Relaxed surfaces of SrMn2F6 (Pnma)

Miller indices refer to the conventional cell with roughly a = 11.8 Å, b = 8.0 Å, c = 5.6 Å. A slab's termination, or an adsorbate's site, needn't be the most stable one. Unless it was free, the lattice is the bulk crystal's, which may come from another functional.

A (201) slab (72 F, 24 Mn and 12 Sr atoms), relaxed in r2SCAN+U:
108
Lattice="7.9067 0 0 0 16.1842 0 0 0 27.4118" pbc="T T F"
F 5.93 3.551 7.749
F 4.289 0.926 7.832
F 7.57 0.926 7.832
F 1.976 15.135 7.867
Mn 4.048 2.811 8.405
Mn 7.811 2.811 8.405
Sr 5.929 6.081 8.389
Mn 0.079 15.259 8.552
Mn 3.873 15.259 8.551
F 1.976 2.48 8.726
F 5.93 14.777 8.812
F 0.121 4.833 8.876
F 3.832 4.833 8.876
F 4.43 7.815 8.877
F 7.429 7.815 8.876
F 0.19 13.134 8.865
F 3.762 13.135 8.865
Sr 1.976 11.703 9.653
Sr 5.93 12.591 9.934
F 1.976 9.28 10.207
F 4.272 2.665 10.487
F 7.587 2.665 10.487
F 4.243 10.814 10.491
F 7.616 10.814 10.491
F 0.524 15.908 10.476
F 3.429 15.908 10.476
Mn 3.972 8.635 10.639
Mn 7.887 8.635 10.639
F 5.929 5.261 10.651
Mn 0.084 4.906 11.005
Mn 3.869 4.906 11.005
Sr 1.976 1.659 11.111
F 1.976 4.119 11.283
F 5.93 8.443 11.415
F 0.533 6.823 11.63
F 3.42 6.823 11.63
F 4.474 13.248 11.804
F 7.386 13.248 11.803
F 1.976 11.769 12.016
F 5.93 15.899 12.022
Sr 5.93 2.188 12.26
Mn 4.002 15.184 12.357
Mn 7.858 15.184 12.357
Mn 0.02 11.398 12.674
Mn 3.933 11.398 12.674
F 0.311 9.303 12.821
F 3.642 9.303 12.822
F 1.977 14.775 12.814
F 0.314 1.128 12.925
F 3.639 1.128 12.925
F 4.44 4.09 12.863
F 7.42 4.09 12.863
F 5.93 10.956 13.117
Sr 1.977 7.591 13.54
Sr 5.93 8.594 13.871
F 1.977 5.228 14.295
F 0.487 12.094 14.548
F 3.467 12.095 14.548
F 4.268 15.056 14.487
F 7.593 15.056 14.487
F 5.93 1.41 14.598
F 4.264 6.881 14.59
F 7.596 6.881 14.59
Mn 3.974 4.786 14.738
Mn 7.886 4.786 14.738
Mn 0.049 1 15.055
Mn 3.905 1 15.055
Sr 1.977 13.996 15.152
F 1.977 0.285 15.39
F 5.93 4.416 15.396
F 0.521 2.936 15.608
F 3.433 2.936 15.608
F 4.487 9.362 15.782
F 7.374 9.361 15.782
F 1.977 7.741 15.997
F 5.931 12.065 16.129
Sr 5.93 14.525 16.301
Mn 4.038 11.278 16.407
Mn 7.823 11.278 16.407
Mn 0.02 7.549 16.773
Mn 3.934 7.549 16.772
F 1.977 10.923 16.761
F 4.478 0.276 16.936
F 7.383 0.276 16.936
F 0.291 5.37 16.921
F 3.663 5.37 16.921
F 0.319 13.519 16.925
F 3.635 13.519 16.925
F 5.93 6.904 17.205
Sr 1.977 3.594 17.478
Sr 5.93 4.481 17.759
F 4.145 3.05 18.547
F 7.716 3.05 18.547
F 0.478 8.369 18.536
F 3.477 8.369 18.535
F 4.075 11.352 18.536
F 7.786 11.351 18.536
F 1.977 1.407 18.6
F 5.93 13.704 18.685
Mn 4.033 0.925 18.86
Mn 7.828 0.925 18.86
Sr 1.977 10.104 19.023
Mn 0.096 13.373 19.007
Mn 3.858 13.373 19.007
F 5.93 1.049 19.545
F 0.337 15.258 19.58
F 3.618 15.258 19.58
F 1.977 12.633 19.662

A (301) slab (96 F, 32 Mn and 16 Sr atoms), relaxed in r2SCAN+U:
144
Lattice="7.9067 0 0 0 20.4449 0 0 0 28.2028" pbc="T T F"
F 4.147 16.821 8.082
F 7.714 16.822 8.082
F 1.977 4.679 8.232
F 4.02 12.874 8.351
F 7.84 12.875 8.35
F 4.319 6.61 8.55
F 7.541 6.61 8.55
F 0.193 2.509 8.815
F 3.76 2.509 8.815
Mn 0.073 4.655 8.91
Mn 3.881 4.655 8.91
Mn 4.007 14.951 8.887
Mn 7.854 14.951 8.887
F 5.93 9.277 8.966
F 1.977 14.532 8.952
F 5.93 4.112 9.103
Sr 1.977 0.926 9.271
F 1.977 18.848 9.267
Mn 4.061 8.393 9.38
Mn 7.799 8.393 9.38
F 5.93 14.505 9.467
F 1.977 7.98 9.631
Sr 5.93 1.724 9.742
Sr 5.93 11.926 9.665
Sr 1.977 12.222 9.65
Mn 0.008 18.111 9.65
Mn 3.945 18.111 9.65
F 4.217 20.316 9.859
F 7.644 20.316 9.859
F 0.331 10.331 10.106
F 3.623 10.331 10.106
F 5.93 17.979 10.28
F 0.383 16.2 10.546
F 3.57 16.2 10.546
F 0.527 4.979 10.917
F 3.427 4.979 10.917
F 4.015 12.894 10.983
F 7.845 12.895 10.983
F 4.282 7.919 11.414
F 7.578 7.919 11.414
F 1.977 0.566 11.611
F 4.462 2.047 11.696
F 7.399 2.047 11.696
F 5.93 10.472 11.81
Sr 1.977 6.797 11.863
F 0.328 18.478 11.899
F 3.625 18.478 11.899
Mn 0.034 0.076 12.219
Mn 3.919 0.076 12.219
Mn 0.016 9.998 12.3
Mn 3.937 9.998 12.3
Sr 1.977 16.626 12.319
F 5.93 4.612 12.415
F 1.977 9.242 12.363
F 1.977 14.167 12.507
F 5.93 20.033 12.487
Mn 3.99 3.86 12.593
Mn 7.87 3.86 12.593
Sr 5.93 17.54 12.717
Mn 3.968 13.623 12.877
Mn 7.892 13.623 12.877
F 1.977 3.335 12.978
Sr 5.93 7.014 13.063
F 4.278 15.739 13.179
F 7.582 15.739 13.179
F 5.93 13.227 13.427
F 0.314 5.864 13.545
F 3.639 5.864 13.545
F 0.521 11.616 13.466
F 3.432 11.616 13.466
F 4.464 8.814 13.988
F 7.396 8.814 13.988
F 0.511 0.346 14.215
F 3.443 0.346 14.215
F 4.268 3.297 14.658
F 7.592 3.297 14.658
F 4.474 17.989 14.737
F 7.385 17.989 14.737
F 1.977 16.378 14.775
F 0.325 13.866 15.024
F 3.629 13.866 15.024
Sr 1.977 2.146 15.14
F 5.93 5.826 15.225
Mn 0.015 15.982 15.325
Mn 3.938 15.982 15.325
Sr 1.977 12.066 15.485
Mn 0.036 5.3 15.61
Mn 3.917 5.3 15.609
F 1.977 9.572 15.716
F 5.93 15.438 15.695
F 1.977 4.548 15.788
F 5.93 20.363 15.84
Sr 5.93 12.979 15.884
Mn 3.969 19.607 15.903
Mn 7.891 19.607 15.903
Mn 3.987 9.084 15.984
Mn 7.872 9.084 15.984
Sr 5.93 2.363 16.34
F 4.281 11.127 16.304
F 7.578 11.127 16.304
F 1.977 19.133 16.393
F 0.508 7.113 16.507
F 3.445 7.113 16.506
F 5.93 8.594 16.591
F 0.329 1.242 16.788
F 3.624 1.242 16.788
F 0.061 16.71 17.22
F 3.892 16.711 17.22
F 4.48 4.181 17.286
F 7.38 4.182 17.286
F 4.336 13.405 17.657
F 7.523 13.405 17.657
F 1.976 11.626 17.923
F 4.284 19.274 18.097
F 7.576 19.274 18.097
F 0.263 9.289 18.344
F 3.69 9.289 18.344
Sr 1.977 7.436 18.461
Sr 1.977 17.679 18.538
F 5.93 1.18 18.572
Mn 3.961 11.494 18.552
Mn 7.898 11.494 18.553
Sr 5.93 17.383 18.552
F 1.977 15.1 18.736
Mn 0.108 0.767 18.823
Mn 3.846 0.767 18.823
Sr 5.93 8.234 18.932
F 5.93 10.757 18.936
F 1.977 5.048 19.1
F 1.977 20.328 19.236
Mn 4.026 4.505 19.293
Mn 7.833 4.505 19.293
Mn 0.053 14.654 19.316
Mn 3.9 14.654 19.316
F 5.93 15.073 19.25
F 4.146 6.651 19.387
F 7.713 6.651 19.388
F 0.366 2.55 19.653
F 3.587 2.55 19.652
F 0.066 16.731 19.852
F 3.887 16.731 19.852
F 5.93 4.481 19.97
F 0.193 12.783 20.121
F 3.76 12.784 20.12

A (010) slab (48 F, 16 Mn and 8 Sr atoms), relaxed in r2SCAN+U with the first 28 atoms held:
72
Lattice="5.5869 0 0 0 11.7079 0 0 0 29.7561" pbc="T T F"
F 1.344 0.282 11.87
F 1.45 6.136 11.87
Mn 5.313 1.675 12.13
Mn 3.068 7.529 12.13
Mn 2.519 4.179 12.215
Mn 0.274 10.033 12.215
F 4.137 5.572 12.475
F 4.243 11.426 12.475
F 3.401 2.372 12.692
F 4.979 8.226 12.692
Sr 2.567 0.528 14.149
F 0.358 1.649 14.149
F 1.806 4.499 14.149
Sr 0.226 6.382 14.149
F 2.435 7.503 14.149
F 0.987 10.353 14.149
F 3.401 2.372 15.607
F 4.979 8.226 15.607
F 4.137 5.572 15.824
F 4.243 11.426 15.824
Mn 2.519 4.179 16.083
Mn 0.274 10.033 16.083
Mn 5.313 1.675 16.169
Mn 3.068 7.529 16.169
F 1.344 0.282 16.429
F 1.45 6.136 16.429
F 0.607 3.482 16.646
F 2.186 9.336 16.646
F 3.682 2.682 7.551
F 4.697 8.536 7.551
F 4.103 5.634 7.981
F 4.277 11.487 7.981
Mn 5.234 1.637 8.323
Mn 2.61 4.215 8.253
Mn 3.146 7.491 8.323
Mn 0.183 10.069 8.253
F 1.198 0.239 8.563
F 0.742 3.393 8.602
F 1.595 6.093 8.564
F 2.051 9.247 8.602
Sr 5.418 5.32 10.12
Sr 2.962 11.174 10.12
F 4.503 1.397 10.23
F 3.219 4.174 10.236
F 3.877 7.251 10.23
F 5.161 10.027 10.236
F 0.637 3.457 11.584
F 2.157 9.311 11.584
F 4.578 1.395 18.103
F 3.125 4.227 18.12
Sr 5.342 5.325 18.073
F 3.802 7.249 18.104
F 5.256 10.081 18.12
Sr 3.038 11.178 18.073
F 0.608 3.525 19.536
F 2.184 9.379 19.537
F 1.347 0.347 19.686
F 1.445 6.202 19.686
Mn 5.283 1.744 20.034
Mn 3.097 7.597 20.035
Mn 2.494 4.245 20.164
Mn 0.299 10.099 20.166
F 4.179 5.609 20.373
F 4.201 11.462 20.373
F 3.39 2.45 20.677
F 4.989 8.303 20.678
Sr 2.425 0.577 21.865
Sr 0.368 6.43 21.865
F 0.33 1.603 21.97
F 1.717 4.557 22.026
F 2.462 7.456 21.971
F 1.076 10.412 22.027

A (100) slab (24 F, 8 Mn and 4 Sr atoms), relaxed in r2SCAN+U with the first 13 atoms held:
36
Lattice="5.5869 0 0 0 7.9067 0 0 0 26.2808" pbc="T T F"
F 3.401 0.519 11.71
F 3.401 3.434 11.71
F 0.358 1.977 12.433
Mn 5.313 3.996 12.407
Mn 5.313 7.864 12.407
F 4.6 5.93 12.727
Sr 2.567 1.977 13.554
F 1.344 4.256 13.8
F 1.344 7.604 13.8
F 4.243 0.303 14.364
F 4.243 3.651 14.364
Sr 3.02 5.93 14.61
F 0.987 1.977 15.437
F 1.311 4.119 8.033
F 1.311 7.742 8.033
Sr 0.15 1.977 8.262
F 4.185 0.221 8.552
F 4.185 3.733 8.552
Sr 5.426 5.93 8.824
F 1.954 1.977 9.736
F 3.182 5.93 9.849
Mn 2.561 0.002 9.853
Mn 2.561 3.952 9.853
F 0.641 4.463 10.629
F 0.641 7.397 10.629
F 5.261 5.93 15.67
Mn 0.275 0.045 15.764
Mn 0.275 3.908 15.764
F 2.221 4.415 16.444
F 2.221 7.446 16.444
F 4.992 0.241 17.589
F 4.993 3.713 17.59
Mn 3.124 3.964 18.202
Mn 3.124 7.898 18.202
F 2.77 1.977 18.61
F 3.044 5.931 18.817
